Relaxed structures from a DFT study of these cases:
- an O vacancy with added F near the interface of amorphous HfO2 on amorphous In3GaZn2O8
- an O vacancy near the interface of amorphous HfO2 on amorphous In3GaZn2O8

They can include metastable forms and reference structures, such as a clean host or a free molecule. Learned potentials proposed many of the starting structures, and made any amorphous part.

A periodic cell (FGa10Hf40In30O160Zn20, charge +1), relaxed in r2SCAN:
261
Lattice="11 0 0 0 11 0 0 0 26.6804" pbc="T T T"
O 4.359 5.746 0.321
In 1.706 9.277 0.265
O 5.059 0.056 0.502
Ga 0.829 4.117 0.723
O 3.448 8.279 0.701
O 10.458 5.453 0.849
In 9.638 1.858 0.938
Zn 5.066 1.928 1.058
O 0.288 7.842 1.168
O 7.019 5.375 1.39
Zn 6.906 7.461 1.537
O 7.419 9.682 1.464
In 9.633 9.399 1.806
In 1.897 1.019 1.929
O 0.578 2.656 1.906
O 1.914 5.107 1.936
In 4.87 9.542 1.927
O 0.707 10.267 1.891
In 3.635 6.536 2.079
Zn 7.215 0.468 2.228
O 8.767 7.447 2.195
In 8.87 5.223 2.316
O 9.235 0.41 2.438
O 3.569 2.229 2.388
Zn 5.933 4.202 2.445
Ga 0.698 6.479 2.415
O 6.417 2.344 2.471
O 9.141 3.179 2.755
O 5.318 7.657 2.779
O 3.151 10.488 2.871
Zn 3.017 3.841 3.3
O 2.085 7.38 3.263
O 4.58 5.065 3.45
O 5.789 10.762 3.507
O 10.52 5.796 3.643
In 1.601 9.316 3.639
Zn 4.26 0.927 3.792
Zn 7.697 2.498 3.951
In 10.994 3.502 4.006
O 10.346 9.192 4.042
O 7.81 5.55 4.219
O 0.693 1.373 4.288
In 9.934 0.289 4.449
In 9.062 7.377 4.419
In 5.675 6.588 4.694
O 1.868 4.028 4.793
O 7.98 0.731 4.897
O 7.159 8.086 4.906
In 6.612 9.968 5.293
O 3.492 1.397 5.447
O 7.01 3.12 5.669
O 9.765 3.674 5.662
O 3.763 6.959 5.699
O 1.859 9.408 5.707
Ga 8.053 4.67 5.874
In 1.541 1.126 6.234
Zn 10.997 9.114 6.196
In 2.582 5.297 6.272
O 4.722 9.755 6.314
O 6.262 5.52 6.388
O 9.755 7.726 6.373
O 10.614 0.038 6.517
Ga 3.314 8.529 6.55
Ga 4.28 0.481 6.844
In 7.615 1.455 6.903
Zn 5.469 3.617 6.888
O 7.484 10.377 7.167
O 5.58 1.603 7.424
O 3.787 4.235 7.537
O 8.735 5.256 7.523
O 0.984 5.581 7.522
In 10.563 4.005 7.671
O 2.788 0.358 7.884
O 0.82 2.248 7.911
Ga 9.101 7.02 7.907
O 9.029 2.359 8.069
Zn 6.337 6.066 8.194
F 0.398 9.005 8.221
O 2.91 8.139 8.314
In 10.242 0.655 8.524
O 7.515 7.577 8.74
O 6.304 4.043 8.831
Zn 1.444 6.776 9.021
In 7.092 9.71 9.079
O 0.74 10.11 9.189
Zn 2.13 1.951 9.339
O 10.301 6.985 9.313
Zn 5.486 1.364 9.432
In 2.953 9.878 9.5
In 4.295 4.453 9.588
O 5.048 10.422 9.613
O 7.347 1.066 9.69
O 9.176 9.953 9.676
In 8.015 3.364 9.754
O 10.058 4.197 9.811
O 3.999 2.421 9.893
O 5.282 6.408 9.851
O 2.64 5.673 10.248
Ga 10.403 8.691 10.434
O 10.437 1.172 10.509
O 2.308 0.45 10.723
Ga 9.784 5.856 10.789
O 1.169 7.956 10.752
In 7.019 7.062 10.998
O 1.664 2.962 11.172
O 7.993 5.231 11.162
In 3.787 7.166 11.151
O 6.705 9.107 11.154
In 8.571 0.526 11.283
O 9.133 7.615 11.449
O 3.582 9.146 11.538
In 10.614 3.004 11.591
Ga 5.218 10.121 11.606
O 8.487 2.662 11.752
Zn 0.778 0.347 11.853
In 3.566 1.917 11.93
O 4.06 4.084 12.076
In 2.021 4.789 12.108
O 5.45 0.899 12.243
O 10.854 5.209 12.196
O 10.763 9.696 12.17
O 5.43 6.76 12.557
In 1.321 8.319 12.811
Zn 8.053 4.176 12.906
O 10.821 1.493 13.146
O 8.064 10.686 13.066
O 2.619 6.598 13.166
In 9.124 8.789 13.218
Ga 4.997 5.092 13.263
O 2.608 0.973 13.551
O 5.213 9.843 13.659
O 6.4 4.077 13.804
O 10.713 7.472 13.919
O 1.244 3.913 13.956
Zn 5.863 8.033 14.015
O 7.709 7.7 14.146
Hf 6.362 0.427 14.235
Zn 3.385 10.357 14.335
O 9.184 4.569 14.428
Hf 10.965 5.552 14.394
Zn 9.784 0.718 14.687
Hf 1.193 2.015 14.689
O 2.246 8.759 14.671
O 4.319 5.294 14.995
O 5.196 1.927 15.102
O 8.082 0.451 15.407
Hf 3.142 6.983 15.354
O 0.484 10.932 15.375
Zn 8.29 6.681 15.606
O 10.447 2.423 15.663
O 4.89 7.977 15.691
Hf 5.813 3.897 15.781
O 1.493 5.9 15.833
O 2.469 2.366 16.224
O 5.853 10.749 16.168
O 10.002 5.93 16.273
O 3.115 10.711 16.281
O 7.477 2.806 16.392
O 6.929 5.451 16.407
Hf 9.257 3.843 16.452
Hf 1.364 9.73 16.669
Hf 4.339 1.192 16.85
O 7.652 7.938 17.069
Hf 5.828 8.935 17.211
Hf 7.801 0.923 17.332
O 2.509 7.826 17.285
O 4.646 3.419 17.355
O 10.805 8.285 17.369
O 0.152 4.107 17.601
Hf 0.653 6.414 17.655
O 9.497 10.687 17.661
Hf 2.038 3.317 17.907
O 9.261 2.089 18.235
O 8.628 4.648 18.234
O 5.95 1.277 18.307
Hf 9.054 8.81 18.34
Hf 7.078 6.024 18.37
O 5.314 7.392 18.436
O 4.503 9.914 18.522
O 7.241 10.037 18.523
O 1.304 10.665 18.47
O 3.372 1.874 18.669
O 2.202 5.188 18.711
O 0.913 2.134 19.124
Hf 10.502 0.567 19.224
Hf 5.244 2.998 19.433
Hf 10.066 3.685 19.439
O 5.986 4.821 19.377
Hf 3.603 8.159 19.351
O 10.693 5.876 19.506
O 8.358 7.193 19.503
O 1.493 7.725 19.733
O 10.027 9.488 20.001
Hf 5.926 10.718 20.039
Hf 2.52 0.668 20.083
O 6.845 2.429 20.486
Hf 1.546 5.78 20.623
O 3.637 6.597 20.644
O 4.535 1.051 20.72
O 9.837 1.943 20.701
O 2.74 9.705 20.726
O 8.749 4.508 20.762
O 5.119 9.06 20.914
O 0.654 0.184 21.003
O 0.512 3.992 21.032
O 4.294 3.691 21.128
Hf 9.314 6.362 21.148
Hf 0.718 9.078 21.185
O 7.362 10.686 21.388
O 2.317 1.923 21.707
O 0.128 6.99 21.88
Hf 7.492 3.474 21.976
Hf 0.339 2.139 22.062
O 8.045 7.633 22.096
Hf 4.433 5.501 22.184
O 6.441 5.208 22.376
O 2.292 5.627 22.516
Hf 4.162 2.162 22.64
Hf 3.938 9.146 22.579
Hf 8.215 9.545 22.67
O 1.988 8.581 22.818
O 10.232 9.408 22.804
O 4.211 0.048 23.106
O 8.882 5.405 23.111
O 6.201 2.363 23.247
O 8.906 2.616 23.272
O 4.816 7.368 23.263
O 4.064 4.074 23.609
O 0.62 0.669 23.722
O 0.458 3.243 23.797
Hf 7.279 6.608 23.801
Hf 1.412 6.872 23.779
O 7.262 8.666 24.267
O 8.629 10.928 24.273
O 3.226 1.857 24.549
Hf 9.749 4.183 24.504
Hf 7.524 1.723 24.688
Hf 10.518 10.265 24.686
O 10.974 5.908 24.84
O 3.782 9.21 24.847
O 6.15 0.195 24.919
O 5.791 5.816 24.996
O 2.833 6.308 25.044
Hf 4.142 0.135 25.246
O 0.602 8.497 25.237
Hf 1.195 1.904 25.259
O 8.07 3.538 25.484
O 8.433 6.367 25.523
Hf 3.87 4.326 25.577
Hf 4.515 7.394 25.585
Hf 7.296 9.892 26.075
O 10.846 0.587 26.196
O 10.62 3.152 26.185
Hf 10.13 7.107 26.236
O 9.298 9.121 26.249
O 5.327 3.158 26.299
O 2.18 3.523 26.277
Zn 6.768 4.7 26.294
O 2.383 0.324 26.481
O 7.929 0.986 26.648
O 6.048 8.299 26.6

A periodic cell (FGa10Hf40In30O160Zn20, charge +1), relaxed in r2SCAN:
261
Lattice="11 0 0 0 11 0 0 0 26.6804" pbc="T T T"
O 4.335 5.718 0.313
In 1.694 9.228 0.267
O 5.024 0.032 0.523
Ga 0.81 4.077 0.72
O 3.446 8.254 0.7
O 10.435 5.392 0.808
In 9.624 1.8 0.957
Zn 5.089 1.911 1.078
O 0.314 7.777 1.153
O 6.97 5.321 1.391
Zn 6.879 7.41 1.498
O 7.387 9.669 1.467
In 9.61 9.402 1.79
In 1.904 0.943 1.909
O 0.593 2.599 1.91
O 1.898 5.074 1.926
O 0.697 10.224 1.87
In 4.835 9.522 1.955
In 3.608 6.507 2.071
O 8.762 7.395 2.06
Zn 7.197 0.429 2.281
In 8.85 5.181 2.261
O 3.555 2.172 2.383
Ga 0.691 6.445 2.428
O 9.202 0.395 2.501
O 6.399 2.31 2.53
Zn 5.955 4.18 2.553
O 9.12 3.141 2.699
O 5.296 7.622 2.748
O 3.1 10.418 2.94
Zn 2.993 3.798 3.258
O 2.069 7.345 3.294
O 4.536 5.045 3.478
O 5.759 10.733 3.541
O 10.481 5.741 3.599
In 1.504 9.265 3.713
Zn 4.226 0.892 3.802
In 10.976 3.395 3.932
O 10.287 9.129 3.889
Zn 7.757 2.432 3.973
O 7.75 5.531 4.143
O 0.594 1.269 4.345
In 9.04 7.366 4.329
In 9.89 0.1 4.565
O 1.825 3.977 4.744
In 5.646 6.613 4.667
O 7.129 8.102 4.829
O 7.969 0.69 4.984
In 6.574 9.95 5.338
O 3.435 1.353 5.448
O 9.695 3.607 5.538
O 6.992 3.109 5.659
O 3.757 6.99 5.727
Ga 8.02 4.682 5.804
O 1.745 9.351 5.808
In 1.498 1.002 6.236
In 2.565 5.302 6.155
O 9.702 7.704 6.218
O 6.262 5.54 6.343
O 4.675 9.749 6.372
Ga 3.258 8.532 6.593
O 10.607 10.889 6.657
Zn 5.45 3.648 6.816
Zn 0.068 8.934 6.816
Ga 4.256 0.495 6.852
In 7.569 1.474 6.972
O 7.369 10.394 7.234
O 5.523 1.652 7.425
In 10.584 3.963 7.44
O 8.774 5.254 7.43
O 0.971 5.562 7.403
O 3.775 4.268 7.452
Ga 9.228 7.003 7.846
O 2.756 0.375 7.9
O 0.825 2.235 7.876
O 9.043 2.411 8.038
Zn 6.445 6.096 8.136
O 2.742 8.212 8.357
In 10.255 0.734 8.558
O 10.617 8.008 8.576
O 6.329 4.152 8.806
O 7.636 7.542 8.751
Zn 1.303 6.742 8.985
In 7.054 9.648 9.103
F 0.699 10.147 9.346
Zn 5.431 1.429 9.434
Zn 2.107 2.039 9.361
In 4.28 4.541 9.474
O 10.339 5.632 9.547
In 2.912 9.976 9.483
O 10.166 4.172 9.64
O 5.015 10.486 9.646
O 7.295 1.345 9.695
In 8.029 3.484 9.738
O 9.07 10.188 9.701
O 5.31 6.466 9.786
O 3.975 2.538 9.874
O 2.656 5.741 10.232
Ga 10.414 8.921 10.251
O 10.438 1.304 10.528
O 2.407 0.553 10.768
O 0.673 7.534 10.907
In 7.051 7.028 10.951
In 3.874 7.173 11.137
O 6.545 9.04 11.114
In 8.505 0.691 11.25
O 1.645 3.031 11.187
O 8.213 5.363 11.282
Ga 10.021 6.307 11.253
O 9.065 7.891 11.283
O 3.402 9.12 11.504
Ga 5.126 10.143 11.607
O 8.511 2.791 11.75
In 10.62 3.061 11.696
Zn 0.82 0.444 11.83
In 3.595 1.989 11.939
O 4.07 4.118 12.111
In 2.063 4.838 12.118
O 10.872 9.756 12.1
O 5.443 0.918 12.241
O 10.886 5.126 12.333
O 5.474 6.753 12.55
In 1.347 8.331 12.774
Zn 8.073 4.28 12.943
O 8.014 10.728 12.98
O 10.834 1.519 13.18
O 2.657 6.635 13.169
In 9.167 8.922 13.158
Ga 5.011 5.111 13.296
O 2.631 1.024 13.569
O 5.164 9.846 13.61
O 6.415 4.084 13.811
O 10.676 7.434 13.797
O 1.308 3.94 14.016
Zn 5.92 8.069 13.981
O 7.781 7.778 14.1
Hf 6.351 0.433 14.219
Zn 3.353 10.383 14.344
O 9.209 4.606 14.475
Hf 0.013 5.564 14.472
Zn 9.814 0.768 14.746
Hf 1.227 2.043 14.713
O 2.229 8.768 14.675
O 4.343 5.319 15.025
O 5.213 1.938 15.1
O 8.089 0.445 15.374
Hf 3.175 7.021 15.37
O 0.503 10.951 15.391
Zn 8.32 6.723 15.571
O 10.468 2.453 15.687
O 4.935 8 15.656
Hf 5.84 3.903 15.79
O 1.526 5.944 15.871
O 5.859 10.748 16.146
O 2.494 2.374 16.253
O 10.025 5.971 16.311
O 3.129 10.722 16.288
O 7.496 2.8 16.388
O 6.99 5.449 16.388
Hf 9.258 3.868 16.475
Hf 1.377 9.744 16.685
Hf 4.353 1.206 16.858
O 7.664 7.943 17.054
Hf 5.84 8.943 17.209
Hf 7.812 0.92 17.32
O 2.556 7.86 17.299
O 4.678 3.415 17.357
O 10.832 8.306 17.375
O 0.163 4.119 17.614
O 9.507 10.69 17.648
Hf 0.676 6.438 17.701
Hf 2.041 3.321 17.932
O 9.26 2.085 18.244
O 5.968 1.275 18.304
O 8.635 4.648 18.252
Hf 9.063 8.814 18.332
Hf 7.094 6.033 18.36
O 5.326 7.391 18.421
O 4.519 9.915 18.521
O 7.252 10.037 18.51
O 1.313 10.675 18.478
O 3.386 1.88 18.682
O 2.219 5.191 18.727
O 0.915 2.132 19.131
Hf 10.504 0.565 19.232
Hf 5.261 3.004 19.442
O 5.997 4.828 19.36
Hf 3.615 8.154 19.353
Hf 10.072 3.678 19.453
O 10.695 5.869 19.518
O 8.37 7.196 19.497
O 1.491 7.711 19.715
O 10.033 9.492 19.99
Hf 5.931 10.713 20.041
Hf 2.527 0.664 20.089
O 6.853 2.435 20.496
Hf 1.548 5.773 20.643
O 4.543 1.039 20.726
O 9.844 1.936 20.709
O 3.638 6.6 20.657
O 2.74 9.693 20.72
O 8.752 4.497 20.767
O 5.122 9.054 20.913
O 0.659 0.175 21.006
O 0.519 3.984 21.038
O 4.295 3.687 21.126
Hf 9.309 6.351 21.156
Hf 0.719 9.071 21.185
O 7.374 10.675 21.377
O 2.318 1.915 21.711
O 0.125 6.981 21.879
Hf 7.499 3.47 21.997
Hf 0.34 2.128 22.077
O 8.037 7.613 22.096
Hf 4.426 5.49 22.198
O 6.433 5.195 22.379
O 2.286 5.622 22.527
Hf 4.164 2.147 22.647
Hf 3.935 9.13 22.583
Hf 8.211 9.527 22.666
O 1.982 8.57 22.814
O 10.227 9.392 22.793
O 4.208 0.031 23.107
O 8.868 5.376 23.114
O 6.2 2.346 23.249
O 8.907 2.599 23.284
O 4.819 7.356 23.266
O 4.052 4.053 23.609
O 0.607 0.652 23.721
O 0.453 3.231 23.807
Hf 7.267 6.591 23.812
Hf 1.391 6.866 23.793
O 7.262 8.651 24.263
O 8.62 10.909 24.266
O 3.216 1.835 24.548
Hf 9.739 4.168 24.526
Hf 7.519 1.701 24.695
Hf 10.506 10.242 24.687
O 10.951 5.899 24.84
O 3.773 9.19 24.843
O 6.137 0.177 24.933
O 5.771 5.786 24.992
O 2.814 6.292 25.042
O 0.585 8.476 25.233
Hf 4.13 0.114 25.254
Hf 1.182 1.874 25.264
O 8.054 3.517 25.489
O 8.41 6.337 25.524
Hf 3.854 4.296 25.579
Hf 4.5 7.369 25.585
Hf 7.282 9.871 26.081
O 10.835 0.549 26.198
O 10.607 3.096 26.19
O 9.287 9.107 26.249
O 5.305 3.114 26.289
O 2.165 3.493 26.278
Zn 6.729 4.655 26.299
Hf 10.102 7.082 26.26
O 2.368 0.291 26.473
O 7.923 0.956 26.645
O 6.044 8.268 26.577

A periodic cell (FGa10Hf40In30O160Zn20, charge -1), relaxed in r2SCAN:
261
Lattice="11 0 0 0 11 0 0 0 26.6804" pbc="T T T"
O 4.352 5.711 0.302
In 1.731 9.309 0.37
O 5.033 0.002 0.502
Ga 0.843 4.066 0.742
O 3.474 8.234 0.687
O 10.536 5.409 0.92
In 9.625 1.829 0.972
Zn 4.942 1.842 1.119
O 0.396 7.817 1.159
O 6.986 5.306 1.418
Zn 6.912 7.408 1.421
O 7.429 9.652 1.476
O 8.858 7.346 1.6
In 9.631 9.389 1.841
O 0.515 2.631 1.903
In 4.844 9.488 1.941
O 1.944 5.002 2.009
O 0.689 10.22 2.014
In 3.684 6.462 2.077
Zn 7.203 0.406 2.271
In 8.859 5.29 2.321
In 1.711 0.979 2.391
Zn 5.912 4.078 2.399
Ga 0.746 6.437 2.379
O 9.222 0.408 2.518
O 3.477 2.13 2.481
O 6.369 2.232 2.509
O 5.387 7.589 2.744
O 9.073 3.233 2.77
O 3.127 10.332 2.909
O 2.161 7.271 3.262
Zn 3.03 3.79 3.398
O 4.612 4.99 3.454
O 5.775 10.68 3.544
O 10.529 5.889 3.663
Zn 4.223 0.798 3.865
In 1.599 9.105 3.908
O 10.285 9.078 3.946
Zn 7.706 2.4 3.964
In 10.904 3.591 3.99
O 0.519 1.543 4.273
O 7.914 5.649 4.251
In 9.964 0.137 4.571
In 5.793 6.553 4.648
In 9.229 7.384 4.713
O 1.823 3.936 4.896
O 7.254 8.101 4.879
O 8 0.669 4.971
F 1.971 10.704 5.17
In 6.593 9.937 5.345
O 3.651 1.659 5.465
O 7.04 3.073 5.671
O 9.762 3.75 5.702
O 3.988 6.862 5.795
Ga 8.051 4.651 5.879
O 1.694 8.351 5.951
In 1.583 1.55 6.155
In 2.581 5.353 6.255
O 4.612 9.761 6.288
O 6.308 5.452 6.351
O 10.701 0.075 6.548
O 9.772 8.039 6.588
Ga 3.395 8.374 6.664
Ga 4.212 0.507 6.822
Zn 5.424 3.55 6.807
In 7.618 1.427 6.976
Zn 0.317 9.195 6.976
O 7.38 10.356 7.229
O 5.562 1.569 7.447
O 3.776 4.221 7.502
O 8.739 5.374 7.497
O 0.984 5.574 7.515
In 10.513 4.056 7.718
O 2.698 0.46 7.831
O 0.83 2.377 7.939
Ga 9.072 7.128 7.965
O 9.056 2.331 8.113
Zn 6.447 6.004 8.158
O 3.056 8.113 8.517
In 10.363 0.609 8.558
O 6.339 4.026 8.794
O 7.478 7.605 8.785
O 0.552 9.763 8.888
Zn 1.366 6.709 9.032
In 7.025 9.733 9.147
O 10.344 7.05 9.294
Zn 5.404 1.327 9.435
Zn 2.098 2.081 9.385
In 2.664 10.014 9.429
In 4.335 4.453 9.539
O 4.896 10.412 9.635
O 7.269 1.133 9.742
O 9.088 10.039 9.737
In 8.005 3.346 9.786
O 10.015 4.27 9.831
O 5.332 6.371 9.771
O 3.984 2.463 9.915
O 2.678 5.654 10.199
Ga 10.524 8.804 10.282
O 10.452 1.246 10.515
In 3.747 7.4 10.612
O 2.292 0.547 10.746
Ga 9.769 5.942 10.812
O 1.248 7.873 10.758
In 6.974 7.083 11.045
O 1.642 3.039 11.185
O 7.978 5.278 11.189
O 6.564 9.107 11.164
In 8.578 0.57 11.27
O 9.128 7.69 11.36
In 10.608 3.075 11.639
O 3.449 9.158 11.61
Ga 5.076 10.144 11.607
O 8.49 2.7 11.791
Zn 0.763 0.401 11.867
In 3.549 1.972 11.965
O 4.033 4.094 12.122
In 2.042 4.877 12.084
O 10.832 9.701 12.077
O 10.86 5.273 12.188
O 5.402 0.91 12.253
O 5.255 6.831 12.474
In 1.387 8.354 12.794
Zn 8.091 4.254 12.928
O 8.06 10.691 13.041
In 9.137 8.806 13.134
O 10.793 1.511 13.164
Ga 4.982 5.169 13.227
O 2.255 6.492 13.456
O 2.584 1 13.572
O 5.176 9.866 13.668
O 6.407 4.171 13.771
O 1.209 3.909 13.942
O 10.694 7.58 13.936
O 7.676 7.69 14.035
Zn 5.813 8.037 13.955
Hf 6.354 0.426 14.213
O 9.265 4.65 14.409
Hf 0.082 5.663 14.394
Zn 3.368 10.388 14.365
Zn 9.775 0.724 14.703
Hf 1.172 2.053 14.698
O 2.254 8.787 14.715
O 4.337 5.333 14.988
O 5.221 1.96 15.073
O 8.07 0.441 15.403
Hf 3.118 6.977 15.391
O 0.471 10.945 15.387
Zn 8.317 6.735 15.533
O 10.421 2.425 15.69
Hf 5.838 3.929 15.741
O 4.888 7.99 15.673
O 1.53 5.845 15.96
O 2.468 2.417 16.221
O 5.829 10.775 16.16
O 10.037 5.999 16.267
O 3.102 10.768 16.309
O 7.51 2.833 16.357
Hf 9.278 3.913 16.413
O 6.982 5.471 16.366
Hf 1.363 9.755 16.671
Hf 4.349 1.248 16.835
O 7.657 7.965 17.033
Hf 5.819 8.949 17.187
Hf 7.804 0.953 17.325
O 4.689 3.43 17.326
O 2.513 7.85 17.323
O 10.812 8.319 17.391
O 0.126 4.116 17.614
Hf 0.645 6.448 17.709
O 9.496 10.706 17.662
Hf 2.011 3.34 17.913
O 8.634 4.663 18.212
O 5.954 1.298 18.3
O 9.23 2.083 18.289
Hf 7.094 6.039 18.336
Hf 9.044 8.832 18.334
O 5.317 7.401 18.417
O 4.506 9.911 18.524
O 7.236 10.051 18.512
O 1.297 10.684 18.483
O 3.369 1.911 18.669
O 2.194 5.182 18.754
O 0.897 2.145 19.128
Hf 10.49 0.572 19.247
O 5.989 4.84 19.338
Hf 3.601 8.159 19.347
Hf 5.252 3.021 19.429
Hf 10.052 3.681 19.444
O 10.682 5.872 19.525
O 8.36 7.204 19.486
O 1.476 7.717 19.742
O 10.014 9.5 20.007
Hf 5.919 10.711 20.036
Hf 2.514 0.681 20.081
O 6.834 2.451 20.501
O 4.531 1.047 20.712
O 9.837 1.946 20.73
O 8.716 4.511 20.734
Hf 1.535 5.779 20.664
O 3.632 6.605 20.655
O 2.733 9.706 20.719
O 5.117 9.054 20.91
O 0.656 0.186 21.015
O 4.29 3.697 21.12
O 0.491 3.997 21.054
Hf 9.305 6.352 21.148
Hf 0.717 9.08 21.197
O 7.356 10.671 21.389
O 2.313 1.929 21.714
O 0.112 6.981 21.898
Hf 7.511 3.473 22
Hf 0.333 2.144 22.104
O 8.046 7.622 22.092
Hf 4.424 5.502 22.196
O 6.436 5.193 22.378
O 2.283 5.644 22.544
Hf 4.167 2.157 22.64
Hf 3.933 9.124 22.581
Hf 8.233 9.535 22.669
O 1.983 8.565 22.82
O 10.248 9.399 22.807
O 4.19 0.039 23.091
O 8.88 5.369 23.09
O 4.84 7.346 23.25
O 6.211 2.349 23.254
O 8.928 2.602 23.278
O 4.072 4.062 23.604
O 0.616 0.672 23.742
O 0.466 3.244 23.826
Hf 7.282 6.587 23.806
Hf 1.367 6.875 23.84
O 7.295 8.65 24.263
O 8.646 10.913 24.263
Hf 9.76 4.189 24.542
O 3.262 1.871 24.564
Hf 7.551 1.692 24.683
Hf 10.542 10.234 24.716
O 3.83 9.173 24.799
O 6.161 0.183 24.92
O 10.951 5.902 24.91
O 5.787 5.784 24.996
O 2.824 6.287 25.041
Hf 4.132 0.104 25.232
Hf 1.203 1.851 25.311
O 0.604 8.485 25.268
O 8.049 3.515 25.476
O 8.425 6.298 25.501
Hf 3.864 4.28 25.577
Hf 4.504 7.367 25.576
Hf 7.303 9.885 26.076
O 10.83 0.554 26.229
O 10.6 3.115 26.195
O 9.305 9.148 26.23
O 2.356 0.226 26.341
O 2.171 3.505 26.276
Zn 6.756 4.665 26.302
Hf 10.058 7.127 26.349
O 5.278 3.141 26.415
O 7.94 0.961 26.647
O 6.053 8.289 26.553
